Relaxed structures: Pna21 CdP2(100) on Fm-3m Cs2TeCl6(111)

5 cells of CdP2(100) on 3 of Cs2TeCl6(111), with [01-1] along [10-1]; the film is strained by +3.1% and −2.7% in the plane and +0.2% along its normal. The learned potential PET-MAD placed the film on the substrate, for up to three pairs of terminations. DFT then relaxed up to 6 Å on each side of the interface, with the rest of the substrate held and the rest of the film rigid, and the same atoms of each slab alone.

The interface (40 Cd, 72 Cl, 24 Cs, 80 P and 12 Te atoms), relaxed in r2SCAN+rVV10:
228
Lattice="7.3418 0 0 -3.6709 19.0745 0 0 0 56" pbc="T T F"
Cl 1.823 1.06 7.26
Cl 5.518 1.053 7.264
Cs 0.005 4.24 7.333
Cl 3.67 4.254 7.253
Cl 1.847 7.411 7.264
Cl 5.494 7.418 7.26
Cl -0.001 10.613 7.253
Cs 3.676 10.598 7.333
Cl -1.824 13.769 7.264
Cl 1.823 13.777 7.26
Cs 0.005 16.957 7.333
Cl 3.67 16.971 7.253
Te 0.003 0.001 8.695
Te 3.674 6.359 8.695
Te 0.003 12.717 8.695
Cl 0.001 2.074 10.204
Cl 1.874 5.322 10.204
Cl 5.471 5.323 10.204
Cl 3.671 8.432 10.204
Cl -1.797 11.68 10.204
Cl 1.8 11.681 10.204
Cl 0.001 14.79 10.204
Cl -1.871 18.039 10.204
Cl 1.874 18.038 10.204
Cs 3.676 2.125 10.273
Cs 0.005 8.483 10.273
Cs 3.676 14.841 10.273
Cs 0 0 13.258
Cl 3.671 0.037 13.284
Cl 1.868 3.16 13.284
Cl 5.474 3.16 13.284
Cl 0 6.395 13.284
Cs 3.671 6.358 13.258
Cl -1.803 9.519 13.284
Cl 1.803 9.519 13.284
Cs 0 12.716 13.258
Cl 3.671 12.754 13.284
Cl -1.868 15.877 13.284
Cl 1.868 15.877 13.284
Te 3.671 2.119 14.757
Te 0 8.477 14.757
Te 3.671 14.836 14.757
Cl 1.868 1.078 16.229
Cl 5.474 1.078 16.229
Cl 3.671 4.202 16.229
Cl 1.803 7.436 16.229
Cl 5.539 7.436 16.229
Cl 0 10.56 16.229
Cl -1.868 13.795 16.229
Cl 1.868 13.795 16.229
Cl 3.671 16.918 16.229
Cs 0 4.239 16.255
Cs 3.671 10.597 16.255
Cs 0 16.955 16.255
Cs 3.671 2.119 19.253
Cl 0 2.157 19.279
Cl 1.803 5.28 19.279
Cl 5.539 5.28 19.279
Cs 0 8.477 19.253
Cl 3.671 8.515 19.279
Cl -1.868 11.638 19.279
Cl 1.868 11.638 19.279
Cs 3.671 14.836 19.253
Cl 0 14.873 19.279
Cl -1.803 17.996 19.279
Cl 1.803 17.996 19.279
Te 0 4.239 20.751
Te 3.671 10.597 20.751
Te 0 16.955 20.751
Cs 0 0 22.25
Cl 1.803 3.198 22.223
Cl 5.539 3.198 22.223
Cl 0 6.321 22.223
Cs 3.671 6.358 22.25
Cl 1.868 9.556 22.223
Cl 5.474 9.556 22.223
Cs 0 12.716 22.25
Cl 3.671 12.679 22.223
Cl -1.803 15.914 22.223
Cl 1.803 15.914 22.223
Cl 0 19.037 22.223
Cs 3.595 10.557 25.19
Cl 0.007 10.673 25.18
Cl -1.777 13.745 25.2
Cs -0.006 16.965 25.246
Cl 1.764 0.993 25.343
Cs 0.108 4.236 25.278
Cl 1.959 7.348 25.348
Cl 5.472 7.38 25.302
Cl 1.798 13.803 25.341
Cl 5.53 1.026 25.385
Cl 3.79 4.257 25.426
Cl 3.584 16.988 25.383
Te -0.115 12.732 26.731
Te 0.013 -0.001 26.874
Te 3.825 6.344 26.911
Cl -1.99 11.657 27.93
Cs 0.16 8.575 27.97
Cl 5.742 5.417 28.176
Cl -0.286 14.791 28.166
Cl -1.808 17.915 28.154
Cs 3.677 2.045 28.297
Cl 0.052 2.134 28.258
Cl 3.906 8.435 28.363
Cs 3.449 14.818 28.358
Cl 2.04 5.216 28.515
Cl 1.692 11.695 28.508
Cl 1.879 18.129 28.543
Cd 6.052 0.193 31.242
P 1.257 0.332 31.206
P 4.804 4.07 31.21
P 1.098 7.914 31.247
Cd 2.249 11.688 31.229
P 4.832 11.723 31.218
P 1.236 15.573 31.242
Cd 2.22 4.142 31.301
Cd -1.29 15.521 31.424
Cd -1.468 7.856 31.465
P 1.335 2.071 32.512
P 5.094 2.268 32.489
P 4.929 5.793 32.531
P 1.289 9.686 32.491
P -2.346 13.48 32.484
P 1.465 13.772 32.55
P 1.394 17.315 32.535
P 1.349 6.158 32.593
P 5.059 9.993 32.602
P -2.191 17.634 32.55
P -0.463 2.553 33.708
P 3.173 6.402 33.745
P -0.454 10.244 33.746
P 3.264 14.04 33.737
P -0.384 17.862 33.742
Cd 3.254 1.371 34.085
Cd -0.503 5.119 34.123
Cd 3.18 8.988 34.096
Cd -0.423 12.825 34.078
Cd 3.296 16.616 34.099
Cd 6.902 1.371 35.961
Cd 3.231 5.186 35.961
Cd -0.44 9.001 35.961
Cd 3.231 12.816 35.961
Cd -0.44 16.63 35.961
P 3.233 2.581 36.324
P -0.438 6.396 36.324
P 3.233 10.21 36.324
P -0.438 14.025 36.324
P 3.233 17.84 36.324
P 4.991 2.06 37.542
P 1.447 2.254 37.493
P 1.32 5.875 37.542
P 5.118 6.069 37.493
P 4.991 9.69 37.542
P 1.447 9.884 37.493
P 1.32 13.504 37.542
P -2.224 13.699 37.493
P -2.351 17.319 37.542
P 1.447 17.514 37.493
P 4.65 0.256 38.681
P 0.979 4.071 38.681
P 4.65 7.886 38.681
P 0.979 11.701 38.681
P -2.692 15.515 38.681
Cd 2.09 0.241 39.017
Cd 5.761 4.056 39.017
Cd 2.09 7.871 39.017
Cd -1.581 11.686 39.017
Cd 2.09 15.501 39.017
Cd 5.761 0.249 40.965
Cd 2.09 4.064 40.965
Cd 5.761 7.879 40.965
Cd 2.09 11.694 40.965
Cd -1.581 15.509 40.965
P 0.979 0.255 41.298
P 4.65 4.07 41.298
P 0.979 7.884 41.298
P 4.65 11.699 41.298
P 0.979 15.514 41.298
P 1.319 2.064 42.434
P 4.99 5.879 42.434
P 1.319 9.694 42.434
P -2.352 13.508 42.434
P 1.319 17.323 42.434
P 5.118 2.261 42.491
P 1.448 6.076 42.491
P 5.118 9.891 42.491
P 1.447 13.706 42.491
P -2.223 17.521 42.491
P -0.434 2.582 43.659
P 3.236 6.397 43.659
P -0.434 10.212 43.659
P 3.236 14.027 43.659
P -0.434 17.842 43.659
Cd 3.228 1.376 44.017
Cd -0.443 5.191 44.017
Cd 3.228 9.006 44.017
Cd -0.442 12.821 44.017
Cd 3.228 16.636 44.017
Cd 6.899 1.337 45.862
Cd 3.228 5.152 45.862
Cd -0.442 8.967 45.862
Cd 3.228 12.782 45.862
Cd -0.443 16.597 45.862
P 3.237 2.584 46.236
P -0.433 6.399 46.236
P 3.237 10.214 46.236
P -0.433 14.029 46.236
P 3.237 17.844 46.236
P 1.42 2.32 47.387
P 5.09 6.135 47.387
P 1.42 9.95 47.387
P -2.251 13.764 47.387
P 1.42 17.579 47.387
P 4.979 1.968 47.46
P 1.308 5.783 47.46
P 4.979 9.598 47.46
P 1.308 13.413 47.46
P -2.363 17.228 47.46
Cd 2.301 0.206 48.494
Cd 5.972 4.021 48.494
Cd 2.301 7.835 48.494
Cd -1.37 11.65 48.494
Cd 2.301 15.465 48.494
P 4.833 0.241 48.773
P 1.162 4.056 48.773
P 4.833 7.871 48.773
P 1.162 11.686 48.773
P -2.509 15.501 48.773

The strained slab of Pna21 CdP2(100) alone (40 Cd and 80 P atoms), relaxed in r2SCAN+rVV10:
120
Lattice="7.3418 0 0 -3.6709 19.0745 0 0 0 30.72" pbc="T T F"
P 1.188 0.305 6.55
P 1.189 7.935 6.549
P 1.189 15.564 6.55
P 4.859 4.12 6.55
P 4.859 11.75 6.55
Cd 6.001 0.251 6.826
Cd 2.33 4.066 6.826
Cd -1.341 7.88 6.826
Cd 2.33 11.695 6.826
Cd -1.341 15.51 6.826
P 1.325 2.025 7.883
P 5.094 2.365 7.928
P 4.996 5.84 7.883
P 1.423 6.181 7.928
P 1.325 9.655 7.883
P 5.094 9.995 7.928
P -2.346 13.47 7.883
P 1.423 13.81 7.928
P 1.325 17.285 7.883
P -2.248 17.625 7.928
P -0.435 2.609 9.102
P 3.236 6.424 9.102
P -0.435 10.239 9.102
P 3.236 14.054 9.102
P -0.435 17.869 9.102
Cd 3.236 1.371 9.475
Cd -0.435 5.186 9.475
Cd 3.236 9.001 9.475
Cd -0.435 12.816 9.475
Cd 3.236 16.63 9.475
Cd 6.91 1.402 11.33
Cd 3.24 5.217 11.33
Cd -0.431 9.031 11.33
Cd 3.24 12.846 11.33
Cd -0.431 16.661 11.33
P 3.241 2.612 11.693
P -0.43 6.426 11.693
P 3.241 10.241 11.693
P -0.43 14.056 11.693
P 3.241 17.871 11.693
P 5 2.091 12.911
P 1.455 2.285 12.863
P 1.329 5.905 12.911
P 5.126 6.1 12.863
P 5 9.72 12.911
P 1.455 9.915 12.863
P 1.329 13.535 12.911
P -2.216 13.73 12.863
P -2.342 17.35 12.911
P 1.455 17.545 12.863
P 4.658 0.287 14.051
P 0.987 4.102 14.051
P 4.658 7.917 14.051
P 0.987 11.732 14.051
P -2.683 15.546 14.051
Cd 2.099 0.272 14.386
Cd 5.769 4.087 14.386
Cd 2.099 7.902 14.386
Cd -1.572 11.717 14.386
Cd 2.099 15.532 14.386
Cd 5.769 0.28 16.335
Cd 2.098 4.095 16.335
Cd 5.769 7.91 16.335
Cd 2.098 11.725 16.335
Cd -1.573 15.54 16.335
P 0.987 0.286 16.668
P 4.658 4.101 16.668
P 0.987 7.915 16.668
P 4.658 11.73 16.668
P 0.987 15.545 16.668
P 1.327 2.095 17.803
P 4.998 5.91 17.803
P 1.327 9.725 17.803
P -2.344 13.539 17.803
P 1.327 17.354 17.803
P 5.127 2.292 17.861
P 1.456 6.107 17.861
P 5.127 9.922 17.861
P 1.456 13.737 17.861
P -2.215 17.552 17.861
P -0.426 2.613 19.029
P 3.245 6.428 19.029
P -0.426 10.243 19.029
P 3.245 14.058 19.029
P -0.426 17.873 19.029
Cd 3.237 1.407 19.387
Cd -0.434 5.222 19.387
Cd 3.237 9.037 19.387
Cd -0.434 12.852 19.387
Cd 3.237 16.667 19.387
Cd 6.908 1.368 21.232
Cd 3.237 5.183 21.232
Cd -0.434 8.998 21.232
Cd 3.237 12.813 21.232
Cd -0.434 16.628 21.232
P 3.246 2.615 21.605
P -0.425 6.43 21.605
P 3.246 10.245 21.605
P -0.425 14.06 21.605
P 3.246 17.875 21.605
P 4.988 1.999 22.829
P 1.428 2.351 22.757
P 1.317 5.814 22.829
P 5.099 6.166 22.757
P 4.988 9.629 22.829
P 1.428 9.98 22.757
P 1.317 13.444 22.829
P -2.243 13.795 22.757
P -2.354 17.259 22.829
P 1.428 17.61 22.757
Cd 2.31 0.236 23.864
Cd 5.981 4.051 23.864
Cd 2.31 7.866 23.864
Cd -1.361 11.681 23.864
Cd 2.31 15.496 23.864
P 4.842 0.272 24.143
P 1.171 4.087 24.143
P 4.842 7.902 24.143
P 1.171 11.717 24.143
P -2.5 15.532 24.143
